Relaxed structures from a DFT study of P on Pt's site at the intrinsic stacking fault on (111) in Pt (Fm-3m)

They can include metastable forms and reference structures, such as a clean host or a free molecule. Learned potentials proposed many of the starting structures, and made any amorphous part.

A guest at one site (PPt131), relaxed in r2SCAN:
132
Lattice="8.3613 -4.8274 0 0 9.6548 0 0 0 25.1164" pbc="T T T"
Pt 5.574 -3.218 2.236
Pt 1.394 -0.804 2.242
Pt 4.175 -0.801 2.235
Pt 6.967 -0.805 2.236
Pt 0.001 1.609 2.242
Pt 2.786 1.609 2.242
Pt 5.574 1.61 2.236
Pt 1.394 4.016 2.235
Pt 4.181 4.023 2.236
Pt 6.974 4.026 2.235
Pt 0 6.436 2.236
Pt 2.787 6.436 2.236
Pt 6.968 -4.017 4.519
Pt 5.559 -1.601 4.501
Pt 8.356 -1.612 4.519
Pt 1.394 0.805 4.527
Pt 4.181 0.811 4.519
Pt 6.968 0.805 4.512
Pt 2.793 3.215 4.519
Pt 5.589 3.227 4.501
Pt 1.394 5.615 4.501
Pt 4.181 5.632 4.512
Pt 0.005 8.042 4.519
Pt 2.782 8.042 4.519
Pt 4.184 -2.414 6.787
Pt 6.964 -2.411 6.783
Pt 2.79 -0.002 6.8
Pt 5.576 -0.003 6.787
Pt 1.394 2.417 6.8
Pt 4.185 2.416 6.783
Pt 6.964 2.413 6.787
Pt 0.002 4.831 6.787
Pt 2.786 4.831 6.787
Pt 5.572 4.824 6.787
Pt 8.358 4.826 6.8
Pt 1.394 7.236 6.783
Pt 8.344 -3.208 9.085
Pt 4.202 -0.817 9.07
Pt 6.978 -0.803 9.06
Pt 2.804 1.619 9.085
Pt 5.57 1.6 9.06
Pt 8.355 1.617 9.06
Pt 1.394 4.048 9.07
Pt 4.171 4.024 9.06
Pt 6.946 4.01 9.07
Pt 2.793 6.444 9.06
Pt 5.578 6.427 9.06
Pt 1.394 8.83 9.085
P 1.394 0.805 10.787
Pt 7.001 -4.028 11.386
Pt 2.775 -1.577 11.386
Pt 5.583 -1.614 11.36
Pt 4.147 0.799 11.386
Pt 6.968 0.805 11.351
Pt 0.021 3.192 11.386
Pt 2.766 3.192 11.386
Pt 5.566 3.213 11.36
Pt 1.394 5.642 11.36
Pt 4.181 5.632 11.351
Pt 0.012 8.077 11.386
Pt 5.569 -3.214 13.688
Pt 8.355 -3.215 13.69
Pt 4.164 -0.795 13.691
Pt 6.962 -0.802 13.688
Pt 2.793 1.613 13.69
Pt 5.579 1.613 13.688
Pt 1.394 4.004 13.691
Pt 4.187 4.025 13.688
Pt 6.984 4.032 13.691
Pt 0.001 6.43 13.688
Pt 2.786 6.43 13.688
Pt 1.394 8.843 13.69
Pt 2.792 -1.608 15.995
Pt 5.58 -1.613 15.985
Pt 1.394 0.805 15.972
Pt 4.182 0.799 15.995
Pt 6.968 0.805 15.989
Pt 0.004 3.222 15.995
Pt 2.783 3.222 15.995
Pt 5.568 3.215 15.985
Pt 8.356 3.22 15.995
Pt 1.394 5.639 15.985
Pt 4.181 5.632 15.989
Pt 6.966 5.627 15.995
Pt 4.184 -2.413 18.255
Pt 6.971 -2.416 18.258
Pt 0.003 0.002 18.256
Pt 2.784 0.002 18.256
Pt 5.576 -0.003 18.255
Pt 1.394 2.41 18.256
Pt 4.178 2.412 18.258
Pt 6.964 2.414 18.255
Pt 0.002 4.83 18.255
Pt 2.785 4.83 18.255
Pt 5.573 4.824 18.255
Pt 1.394 7.245 18.258
Pt 5.575 -3.219 20.525
Pt 1.394 -0.804 20.53
Pt 4.182 -0.805 20.528
Pt 6.969 -0.805 20.525
Pt 0 1.609 20.53
Pt 2.787 1.609 20.53
Pt 5.573 1.609 20.525
Pt 1.394 4.024 20.528
Pt 4.18 4.022 20.525
Pt 6.966 4.022 20.528
Pt 0 6.437 20.525
Pt 2.787 6.437 20.525
Pt 6.968 -4.023 22.803
Pt 2.788 -1.609 22.803
Pt 5.575 -1.61 22.803
Pt 1.394 0.805 22.809
Pt 4.181 0.804 22.803
Pt 6.968 0.805 22.8
Pt 0.001 3.219 22.803
Pt 2.787 3.219 22.803
Pt 5.573 3.218 22.803
Pt 1.394 5.633 22.803
Pt 4.181 5.632 22.8
Pt 0 8.046 22.803
Pt 4.181 -2.414 25.077
Pt 6.968 -2.414 25.079
Pt 0 0 25.082
Pt 2.787 0 25.082
Pt 5.575 0 25.077
Pt 1.394 2.414 25.082
Pt 4.181 2.414 25.079
Pt 6.968 2.413 25.077
Pt 0 4.828 25.077
Pt 2.788 4.828 25.077
Pt 5.574 4.828 25.077
Pt 1.394 7.241 25.079

A guest at one site (PPt131), relaxed in r2SCAN:
132
Lattice="8.3613 -4.8274 0 0 9.6548 0 0 0 25.1164" pbc="T T T"
Pt 5.574 -3.218 2.237
Pt 1.399 -0.809 2.24
Pt 4.175 -0.809 2.24
Pt 6.953 -0.796 2.224
Pt -0.001 1.616 2.24
Pt 2.787 1.609 2.245
Pt 5.575 1.616 2.24
Pt 1.387 4.02 2.24
Pt 4.187 4.02 2.24
Pt 6.982 4.031 2.224
Pt 0 6.437 2.237
Pt 2.787 6.42 2.224
Pt 5.579 -1.61 4.516
Pt 8.355 -1.605 4.51
Pt 1.389 0.802 4.52
Pt 4.185 0.802 4.52
Pt 6.971 0.801 4.516
Pt 2.787 3.223 4.52
Pt 5.581 3.222 4.51
Pt 8.357 3.217 4.516
Pt 1.395 5.637 4.516
Pt 4.179 5.637 4.516
Pt 6.964 5.628 4.516
Pt 2.787 8.038 4.51
Pt 4.187 -2.4 6.796
Pt 6.976 -2.426 6.796
Pt 2.787 -0.014 6.805
Pt 5.597 -0.013 6.8
Pt 1.381 2.421 6.805
Pt 4.193 2.421 6.805
Pt 6.959 2.401 6.796
Pt 0.015 4.826 6.796
Pt 5.559 4.826 6.796
Pt 8.338 4.814 6.8
Pt 2.787 4.854 6.8
Pt 1.387 7.255 6.796
P 2.787 1.609 8.508
Pt 5.574 -3.218 9.053
Pt 1.402 -0.77 9.085
Pt 4.172 -0.77 9.085
Pt 6.982 -0.813 9.061
Pt 0.034 1.599 9.085
Pt 5.54 1.599 9.085
Pt 1.419 3.998 9.085
Pt 4.155 3.998 9.085
Pt 6.954 4.015 9.061
Pt 0 6.437 9.053
Pt 2.787 6.453 9.061
Pt 2.787 -1.587 11.366
Pt 5.576 -1.609 11.354
Pt 1.393 0.804 11.372
Pt 4.181 0.804 11.372
Pt 6.969 0.803 11.354
Pt 0.019 3.207 11.366
Pt 2.787 3.218 11.372
Pt 5.555 3.207 11.366
Pt 8.359 3.218 11.354
Pt 1.395 5.634 11.354
Pt 4.18 5.634 11.354
Pt 6.967 5.63 11.354
Pt 5.574 -3.218 13.683
Pt 8.358 -3.209 13.701
Pt 4.175 -0.812 13.701
Pt 6.954 -0.797 13.684
Pt 2.787 1.609 13.681
Pt 5.578 1.618 13.701
Pt 1.384 4.022 13.701
Pt 4.19 4.022 13.701
Pt 6.982 4.031 13.684
Pt 0 6.437 13.683
Pt 2.787 6.421 13.684
Pt 1.4 8.842 13.701
Pt 6.971 -4.02 15.987
Pt 5.57 -1.608 15.987
Pt 8.354 -1.605 15.994
Pt 1.397 0.807 15.99
Pt 4.177 0.807 15.99
Pt 6.965 0.808 15.987
Pt 2.787 3.214 15.99
Pt 5.581 3.222 15.994
Pt 1.392 5.628 15.987
Pt 4.182 5.628 15.987
Pt 0.004 8.047 15.987
Pt 2.787 8.037 15.994
Pt 4.18 -2.414 18.253
Pt 6.967 -2.413 18.253
Pt 0 0 18.256
Pt 2.787 0.001 18.257
Pt 5.575 0 18.256
Pt 1.394 2.413 18.257
Pt 4.18 2.413 18.257
Pt 6.968 2.414 18.253
Pt 0 4.827 18.253
Pt 2.787 4.828 18.256
Pt 5.575 4.827 18.253
Pt 1.394 7.241 18.253
Pt 5.574 -3.218 20.521
Pt 1.393 -0.804 20.527
Pt 4.181 -0.804 20.527
Pt 6.97 -0.806 20.525
Pt 0 1.608 20.527
Pt 2.787 1.609 20.532
Pt 5.574 1.608 20.527
Pt 1.395 4.023 20.527
Pt 4.179 4.023 20.527
Pt 6.966 4.022 20.525
Pt 0 6.437 20.521
Pt 2.787 6.439 20.525
Pt 6.967 -4.023 22.8
Pt 2.787 -1.609 22.802
Pt 5.575 -1.61 22.8
Pt 1.393 0.804 22.806
Pt 4.181 0.804 22.806
Pt 6.969 0.804 22.8
Pt 0 3.218 22.802
Pt 2.787 3.219 22.806
Pt 5.574 3.218 22.802
Pt 1.393 5.633 22.8
Pt 4.181 5.633 22.8
Pt -0.001 8.045 22.8
Pt 4.181 -2.414 25.076
Pt 6.967 -2.413 25.076
Pt 0.005 0.003 25.075
Pt 2.787 0 25.081
Pt 5.569 0.003 25.075
Pt 1.393 2.414 25.081
Pt 4.181 2.414 25.081
Pt 6.968 2.414 25.076
Pt -0.001 4.828 25.076
Pt 2.787 4.822 25.075
Pt 5.575 4.828 25.076
Pt 1.394 7.24 25.076

A guest at one site (PPt131), relaxed in r2SCAN:
132
Lattice="8.3613 -4.8274 0 0 9.6548 0 0 0 25.1164" pbc="T T T"
Pt 5.557 -3.209 2.217
Pt 1.393 -0.804 2.24
Pt 4.179 -0.8 2.234
Pt 6.965 -0.808 2.234
Pt 0 1.608 2.24
Pt 2.804 1.619 2.217
Pt 5.579 1.609 2.234
Pt 1.396 4.019 2.234
Pt 4.182 4.027 2.234
Pt 6.969 4.023 2.24
Pt 0 6.417 2.217
Pt 2.783 6.436 2.234
Pt 6.987 -4.034 4.509
Pt 2.783 -1.607 4.507
Pt 5.585 -1.615 4.513
Pt 1.374 0.793 4.509
Pt 4.17 0.799 4.513
Pt 6.968 0.817 4.513
Pt 0 3.214 4.507
Pt 2.777 3.212 4.513
Pt 5.578 3.22 4.507
Pt 1.393 5.644 4.513
Pt 4.191 5.626 4.513
Pt 0 8.068 4.509
Pt 6.98 -2.451 6.763
Pt 4.171 -2.408 6.776
Pt 2.749 0.008 6.763
Pt 5.574 0 6.781
Pt 1.381 2.377 6.763
Pt 4.19 2.419 6.776
Pt 6.994 2.443 6.763
Pt 0 4.817 6.776
Pt 2.787 4.827 6.781
Pt 5.613 4.835 6.763
Pt 1.368 7.27 6.763
P 0 0 7.379
Pt 5.552 -3.205 9.044
Pt 4.177 -0.794 9.044
Pt 6.96 -0.813 9.044
Pt 2.81 1.622 9.044
Pt 5.585 1.607 9.044
Pt 1.401 4.015 9.044
Pt 4.184 4.033 9.044
Pt 0 6.41 9.044
Pt 2.776 6.434 9.044
Pt 1.414 -0.816 9.054
Pt 0 1.633 9.054
Pt 6.947 4.011 9.054
Pt 6.967 -4.023 11.354
Pt 2.816 -1.626 11.362
Pt 5.587 -1.61 11.355
Pt 1.394 0.805 11.354
Pt 4.173 0.794 11.355
Pt 6.962 0.817 11.355
Pt 2.774 3.217 11.355
Pt 5.545 3.202 11.362
Pt 0 3.252 11.362
Pt 1.399 5.644 11.355
Pt 4.188 5.621 11.355
Pt 0 8.045 11.354
Pt 5.575 -3.219 13.684
Pt 1.394 -0.805 13.679
Pt 4.184 -0.804 13.693
Pt 6.966 -0.802 13.693
Pt 0 1.61 13.679
Pt 2.786 1.609 13.684
Pt 5.573 1.606 13.693
Pt 1.396 4.025 13.693
Pt 4.178 4.024 13.693
Pt 6.967 4.022 13.679
Pt 0 6.437 13.684
Pt 2.788 6.434 13.693
Pt 6.967 -4.022 15.979
Pt 2.784 -1.607 15.986
Pt 5.571 -1.61 15.988
Pt 1.394 0.805 15.979
Pt 4.182 0.808 15.988
Pt 6.97 0.802 15.988
Pt 0 3.214 15.986
Pt 2.79 3.218 15.988
Pt 5.577 3.22 15.986
Pt 1.391 5.63 15.988
Pt 4.18 5.635 15.988
Pt 0 8.045 15.979
Pt 0 0 18.247
Pt 4.18 -2.413 18.251
Pt 6.968 -2.415 18.25
Pt 2.785 0 18.25
Pt 5.574 0 18.251
Pt 1.393 2.412 18.25
Pt 4.182 2.414 18.251
Pt 6.969 2.415 18.25
Pt 0 4.826 18.251
Pt 2.787 4.827 18.251
Pt 5.576 4.828 18.25
Pt 1.392 7.242 18.25
Pt 5.574 -3.218 20.52
Pt 1.394 -0.805 20.524
Pt 4.18 -0.805 20.52
Pt 6.968 -0.805 20.52
Pt 0 1.609 20.524
Pt 2.788 1.609 20.52
Pt 5.574 1.61 20.52
Pt 1.393 4.023 20.52
Pt 4.181 4.023 20.52
Pt 6.968 4.023 20.524
Pt 0 6.436 20.52
Pt 2.787 6.437 20.52
Pt 6.968 -4.023 22.797
Pt 2.79 -1.611 22.8
Pt 5.576 -1.609 22.795
Pt 1.393 0.804 22.797
Pt 4.18 0.803 22.795
Pt 6.967 0.806 22.795
Pt 0 3.222 22.8
Pt 2.785 3.218 22.795
Pt 5.571 3.217 22.8
Pt 1.395 5.634 22.795
Pt 4.182 5.63 22.795
Pt 0 8.046 22.797
Pt 4.176 -2.411 25.067
Pt 6.968 -2.416 25.073
Pt 0 0 25.079
Pt 2.785 0.001 25.073
Pt 5.574 0 25.072
Pt 1.393 2.411 25.073
Pt 4.185 2.416 25.067
Pt 6.97 2.415 25.073
Pt 0 4.822 25.067
Pt 2.787 4.827 25.072
Pt 5.577 4.828 25.073
Pt 1.391 7.243 25.073

A guest at one site (PPt131), relaxed in r2SCAN:
132
Lattice="8.3613 -4.8274 0 0 9.6548 0 0 0 25.1164" pbc="T T T"
P 2.787 1.609 1.668
Pt 5.574 -3.218 2.244
Pt 0 6.437 2.244
Pt 1.404 -0.769 2.265
Pt 4.17 -0.769 2.265
Pt 6.978 -0.81 2.25
Pt 0.036 1.6 2.265
Pt 5.538 1.6 2.265
Pt 1.419 3.996 2.265
Pt 4.155 3.996 2.265
Pt 6.958 4.017 2.25
Pt 2.787 6.448 2.25
Pt 6.978 -4.016 4.518
Pt 2.787 -1.606 4.525
Pt 5.563 -1.603 4.518
Pt 1.412 0.815 4.524
Pt 4.162 0.815 4.524
Pt 6.957 0.811 4.518
Pt 0.003 3.217 4.525
Pt 2.787 3.197 4.524
Pt 5.571 3.217 4.525
Pt 1.393 5.619 4.518
Pt 4.181 5.619 4.518
Pt 0.011 8.052 4.518
Pt 4.183 -2.41 6.793
Pt 6.97 -2.418 6.793
Pt 2.787 0.001 6.789
Pt 5.59 -0.009 6.809
Pt 1.395 2.413 6.789
Pt 4.179 2.413 6.789
Pt 6.966 2.409 6.793
Pt 0.005 4.828 6.793
Pt 2.787 4.846 6.809
Pt 5.57 4.828 6.793
Pt 8.345 4.818 6.809
Pt 1.391 7.245 6.793
Pt 5.574 -3.218 9.061
Pt 1.393 -0.801 9.061
Pt 4.181 -0.801 9.061
Pt 6.974 -0.808 9.065
Pt 0.003 1.607 9.061
Pt 2.787 1.609 9.059
Pt 5.572 1.607 9.061
Pt 1.397 4.022 9.061
Pt 4.178 4.022 9.061
Pt 6.961 4.019 9.065
Pt 0 6.437 9.061
Pt 2.787 6.444 9.065
Pt 6.968 -4.022 11.36
Pt 5.573 -1.609 11.36
Pt 8.358 -1.607 11.356
Pt 1.393 0.804 11.361
Pt 4.181 0.804 11.361
Pt 6.968 0.805 11.36
Pt 2.787 3.219 11.361
Pt 5.577 3.22 11.356
Pt 1.393 5.631 11.36
Pt 4.181 5.631 11.36
Pt 0.001 8.045 11.36
Pt 2.787 8.042 11.356
Pt 5.574 -3.218 13.688
Pt 1.395 -0.805 13.687
Pt 4.179 -0.805 13.687
Pt 6.966 -0.804 13.687
Pt 0.001 1.611 13.687
Pt 2.787 1.609 13.69
Pt 5.573 1.611 13.687
Pt 1.393 4.022 13.687
Pt 4.181 4.022 13.687
Pt 6.97 4.024 13.687
Pt 0 6.437 13.688
Pt 2.787 6.434 13.687
Pt 6.968 -4.022 15.984
Pt 5.573 -1.609 15.984
Pt 8.36 -1.608 15.985
Pt 1.394 0.805 15.986
Pt 4.18 0.805 15.986
Pt 6.967 0.806 15.984
Pt 2.787 3.218 15.986
Pt 5.576 3.219 15.985
Pt 1.393 5.631 15.984
Pt 4.181 5.631 15.984
Pt 0.001 8.046 15.984
Pt 2.787 8.044 15.985
Pt 6.967 -2.413 18.25
Pt 0.005 0.003 18.247
Pt 5.569 0.003 18.247
Pt 8.36 0 18.25
Pt 6.969 2.414 18.25
Pt 2.787 4.822 18.247
Pt 5.575 4.828 18.25
Pt 1.394 7.24 18.25
Pt 4.181 7.24 18.25
Pt 2.787 0 18.252
Pt 1.393 2.414 18.252
Pt 4.181 2.414 18.252
Pt 5.574 -3.218 20.523
Pt 1.399 -0.808 20.524
Pt 4.175 -0.808 20.524
Pt 6.953 -0.796 20.51
Pt 0 1.616 20.524
Pt 2.787 1.609 20.527
Pt 5.574 1.616 20.524
Pt 1.388 4.02 20.524
Pt 4.186 4.02 20.524
Pt 6.982 4.031 20.51
Pt 0 6.437 20.523
Pt 2.787 6.42 20.51
Pt 5.578 -1.61 22.801
Pt 8.354 -1.605 22.796
Pt 1.389 0.802 22.803
Pt 4.185 0.802 22.803
Pt 6.97 0.802 22.801
Pt 2.787 3.223 22.803
Pt 5.581 3.222 22.796
Pt 8.358 3.217 22.801
Pt 1.395 5.636 22.801
Pt 4.18 5.636 22.801
Pt 6.965 5.629 22.801
Pt 2.787 8.038 22.796
Pt 4.188 -2.403 25.088
Pt 6.974 -2.425 25.088
Pt 2.787 -0.019 25.091
Pt 5.598 -0.014 25.089
Pt 1.377 2.423 25.091
Pt 4.197 2.423 25.091
Pt 6.962 2.402 25.088
Pt 0.013 4.828 25.088
Pt 5.561 4.828 25.088
Pt 8.337 4.814 25.089
Pt 2.787 4.855 25.089
Pt 1.386 7.252 25.088

A guest at one site (PPt131), relaxed in r2SCAN:
132
Lattice="8.3613 -4.8274 0 0 9.6548 0 0 0 25.1164" pbc="T T T"
Pt 5.562 -3.211 2.235
Pt 1.376 -0.795 2.202
Pt 4.168 -0.793 2.233
Pt 6.964 -0.821 2.233
Pt 0 1.589 2.202
Pt 2.799 1.616 2.235
Pt 5.59 1.614 2.233
Pt 1.397 4.006 2.233
Pt 4.193 4.034 2.233
Pt 6.985 4.033 2.202
Pt 0 6.422 2.235
Pt 2.771 6.442 2.233
Pt 6.967 -4.023 4.494
Pt 2.789 -1.61 4.514
Pt 5.57 -1.608 4.515
Pt 1.394 0.805 4.494
Pt 4.184 0.808 4.515
Pt 6.969 0.8 4.515
Pt 0 3.22 4.514
Pt 2.792 3.22 4.515
Pt 5.573 3.217 4.514
Pt 1.392 5.627 4.515
Pt 4.177 5.635 4.515
Pt 0 8.045 4.494
Pt 4.185 -2.416 6.794
Pt 6.97 -2.415 6.782
Pt 0 0 6.772
Pt 2.784 -0.001 6.782
Pt 5.574 0 6.789
Pt 1.391 2.412 6.782
Pt 4.176 2.411 6.794
Pt 6.968 2.416 6.782
Pt 0 4.832 6.794
Pt 2.787 4.827 6.789
Pt 5.577 4.826 6.782
Pt 1.393 7.244 6.782
Pt 5.576 -3.219 9.054
Pt 1.393 -0.804 9.05
Pt 4.179 -0.804 9.055
Pt 6.968 -0.806 9.055
Pt 0 1.608 9.05
Pt 2.786 1.608 9.054
Pt 5.575 1.61 9.055
Pt 1.394 4.021 9.055
Pt 4.182 4.024 9.055
Pt 6.968 4.023 9.05
Pt 0 6.438 9.054
Pt 2.786 6.437 9.055
Pt 6.968 -4.023 11.352
Pt 2.789 -1.61 11.356
Pt 5.575 -1.609 11.354
Pt 1.393 0.804 11.352
Pt 4.18 0.803 11.354
Pt 6.967 0.806 11.354
Pt 0 3.22 11.356
Pt 2.786 3.218 11.354
Pt 5.573 3.217 11.356
Pt 1.394 5.633 11.354
Pt 4.181 5.631 11.354
Pt 0 8.046 11.352
Pt 5.573 -3.217 13.684
Pt 1.393 -0.804 13.688
Pt 4.18 -0.803 13.685
Pt 6.967 -0.806 13.685
Pt 0 1.608 13.688
Pt 2.789 1.61 13.684
Pt 5.575 1.609 13.685
Pt 1.394 4.022 13.685
Pt 4.181 4.024 13.685
Pt 6.968 4.023 13.688
Pt 0 6.435 13.684
Pt 2.786 6.436 13.685
Pt 6.968 -4.023 15.99
Pt 2.786 -1.608 15.986
Pt 5.575 -1.61 15.985
Pt 1.393 0.804 15.99
Pt 4.179 0.804 15.985
Pt 6.968 0.806 15.985
Pt 0 3.217 15.986
Pt 2.786 3.218 15.985
Pt 5.576 3.219 15.986
Pt 1.394 5.633 15.985
Pt 4.182 5.631 15.985
Pt 0 8.046 15.99
Pt 4.176 -2.411 18.246
Pt 4.185 2.416 18.246
Pt 0 4.823 18.246
Pt 6.968 -2.416 18.258
Pt 0 0 18.268
Pt 2.784 0.001 18.258
Pt 5.574 0 18.251
Pt 1.393 2.411 18.258
Pt 6.97 2.415 18.258
Pt 2.787 4.827 18.251
Pt 5.577 4.828 18.258
Pt 1.391 7.243 18.258
Pt 5.573 -3.217 20.526
Pt 1.394 -0.805 20.546
Pt 4.184 -0.808 20.525
Pt 6.969 -0.8 20.525
Pt 0 1.61 20.546
Pt 2.789 1.61 20.526
Pt 5.57 1.608 20.525
Pt 1.392 4.027 20.525
Pt 4.177 4.02 20.525
Pt 6.967 4.023 20.546
Pt 0 6.435 20.526
Pt 2.792 6.435 20.525
Pt 6.985 -4.033 22.838
Pt 2.799 -1.616 22.805
Pt 5.59 -1.614 22.806
Pt 1.376 0.795 22.838
Pt 4.168 0.793 22.806
Pt 6.964 0.821 22.806
Pt 0 3.232 22.805
Pt 2.771 3.213 22.806
Pt 5.562 3.211 22.805
Pt 1.397 5.649 22.806
Pt 4.193 5.62 22.806
Pt 0 8.066 22.838
Pt 4.181 -2.414 25.078
Pt 6.982 -2.438 25.078
P 0 0 25.078
Pt 2.76 0 25.078
Pt 5.574 0 25.078
Pt 1.38 2.39 25.078
Pt 4.181 2.414 25.078
Pt 6.982 2.438 25.078
Pt 0 4.827 25.078
Pt 2.787 4.827 25.078
Pt 5.602 4.827 25.078
Pt 1.38 7.265 25.078

A guest at one site (PPt131), relaxed in r2SCAN:
132
Lattice="8.3613 -4.8274 0 0 9.6548 0 0 0 25.1164" pbc="T T T"
Pt 5.571 -3.137 2.23
Pt 8.359 -3.138 2.228
Pt 1.393 -0.725 2.22
Pt 4.182 -0.723 2.226
Pt 6.971 -0.725 2.233
Pt 2.789 1.689 2.228
Pt 5.577 1.69 2.23
Pt 1.393 4.095 2.231
Pt 4.178 4.102 2.233
Pt 6.966 4.105 2.226
Pt 0.001 6.514 2.228
Pt 2.786 6.514 2.228
Pt 6.959 -3.835 4.502
Pt 2.784 -1.432 4.496
Pt 5.568 -1.423 4.505
Pt 8.359 -1.435 4.519
Pt 1.393 0.987 4.498
Pt 4.189 0.992 4.502
Pt 6.974 0.984 4.508
Pt 2.789 3.392 4.519
Pt 5.58 3.405 4.505
Pt 1.393 5.798 4.5
Pt 4.174 5.812 4.508
Pt 0.002 8.223 4.496
Pt 8.338 -4.471 6.762
Pt 4.193 -2.055 6.792
Pt 6.976 -2.059 6.813
Pt 2.81 0.356 6.762
Pt 5.594 0.362 6.794
Pt 1.393 2.753 6.825
Pt 4.172 2.768 6.813
Pt 6.955 2.772 6.792
Pt 0.007 5.174 6.801
Pt 2.78 5.174 6.801
Pt 5.555 5.19 6.794
Pt 1.393 7.576 6.772
Pt 1.393 -0.264 8.966
Pt 5.594 -2.537 9.12
Pt 4.213 -0.139 9.086
Pt 6.972 -0.118 9.121
Pt 5.554 2.29 9.12
Pt 8.334 2.253 9.09
Pt 1.393 4.707 9.125
Pt 4.176 4.71 9.121
Pt 6.935 4.688 9.086
Pt 2.814 7.081 9.09
Pt 8.359 -2.539 9.194
Pt 2.789 2.289 9.194
P 1.393 1.207 10.719
Pt 5.576 -0.566 11.427
Pt 2.801 -0.518 11.428
Pt 6.992 1.859 11.423
Pt 0.014 4.226 11.424
Pt 2.773 4.226 11.424
Pt 5.572 4.262 11.427
Pt 8.347 4.309 11.428
Pt 1.393 6.658 11.402
Pt 4.156 6.687 11.423
Pt 6.941 -2.96 11.466
Pt 4.207 1.868 11.466
Pt 4.178 -1.196 13.719
Pt 6.976 -1.2 13.706
Pt 0.021 1.222 13.682
Pt 2.766 1.222 13.682
Pt 5.576 1.219 13.715
Pt 1.393 3.592 13.666
Pt 4.173 3.627 13.706
Pt 6.97 3.631 13.719
Pt 0.009 6.021 13.7
Pt 2.778 6.021 13.7
Pt 5.572 6.046 13.715
Pt 1.393 8.444 13.714
Pt 5.583 -1.927 15.985
Pt 1.393 0.488 15.966
Pt 4.187 0.483 15.992
Pt 6.971 0.49 15.98
Pt 0.008 2.903 15.963
Pt 2.779 2.903 15.963
Pt 5.565 2.9 15.985
Pt 8.358 2.902 15.986
Pt 1.393 5.329 15.987
Pt 4.177 5.318 15.98
Pt 6.962 5.31 15.992
Pt 2.79 7.73 15.986
Pt 1.393 2.172 18.242
Pt 6.972 -2.655 18.251
Pt 2.785 -0.239 18.256
Pt 5.578 -0.241 18.257
Pt 4.176 2.172 18.251
Pt 6.968 2.174 18.258
Pt 0.003 4.586 18.251
Pt 2.784 4.586 18.251
Pt 5.571 4.586 18.257
Pt 1.393 7.006 18.263
Pt 4.181 7.001 18.258
Pt 0.001 9.416 18.256
Pt 4.18 -0.963 20.53
Pt 6.966 -0.963 20.522
Pt 8.36 1.449 20.529
Pt 0 1.451 20.524
Pt 2.787 1.451 20.524
Pt 5.573 1.451 20.529
Pt 1.393 3.863 20.525
Pt 4.182 3.864 20.522
Pt 6.968 3.865 20.53
Pt 2.788 6.276 20.529
Pt 5.575 6.279 20.529
Pt 1.393 8.691 20.529
Pt 5.575 -1.686 22.8
Pt 1.393 0.728 22.797
Pt 4.18 0.727 22.801
Pt 6.966 0.727 22.8
Pt -0.001 3.141 22.796
Pt 2.787 3.141 22.796
Pt 5.573 3.142 22.8
Pt 1.393 5.555 22.799
Pt 4.182 5.555 22.8
Pt 6.968 5.555 22.801
Pt -0.001 7.968 22.8
Pt 2.787 7.968 22.8
Pt 8.36 -4.826 25.071
Pt 4.18 -2.411 25.073
Pt 6.967 -2.411 25.071
Pt 2.788 0.001 25.071
Pt 5.577 0.003 25.074
Pt 1.393 2.412 25.071
Pt 4.181 2.416 25.071
Pt 6.968 2.416 25.073
Pt 0.001 4.827 25.071
Pt 2.786 4.827 25.071
Pt 5.571 4.831 25.074
Pt 1.393 7.241 25.071
